Relaxed crystal structures

MnGaAl (Amm2), relaxed in r2SCAN:
{"group": "Amm2", "cell": {"a": 4.306, "b": 5.268, "c": 8.605}, "sites": [["Mn", "4d", 0, 0.2482, 0], ["Ga", "2a", 0, 0, 0.2515], ["Ga", "2b", 0.5, 0, 0.9934], ["Al", "2a", 0, 0, 0.7484], ["Al", "2b", 0.5, 0, 0.5031]]}

Mn3FeAl4 (P4/mmm), relaxed in r2SCAN:
{"group": "P4/mmm", "cell": {"a": 2.754, "c": 14.367}, "sites": [["Mn", "1a", 0, 0, 0], ["Mn", "2g", 0, 0, 0.2523], ["Fe", "1b", 0, 0, 0.5], ["Al", "2h", 0.5, 0.5, 0.1263], ["Al", "2h", 0.5, 0.5, 0.3776]]}

Mn3FeAl4 (I4/mmm), relaxed in r2SCAN:
{"group": "I4/mmm", "cell": {"a": 5.5, "c": 7.213}, "sites": [["Mn", "2a", 0, 0, 0], ["Mn", "4c", 0, 0.5, 0], ["Fe", "2b", 0, 0, 0.5], ["Al", "8f", 0.25, 0.25, 0.25]]}

MnCuAl2 (I4/mmm), relaxed in r2SCAN:
{"group": "I4/mmm", "cell": {"a": 3.983, "c": 6.777}, "sites": [["Mn", "2a", 0, 0, 0], ["Cu", "2b", 0, 0, 0.5], ["Al", "4d", 0, 0.5, 0.25]]}
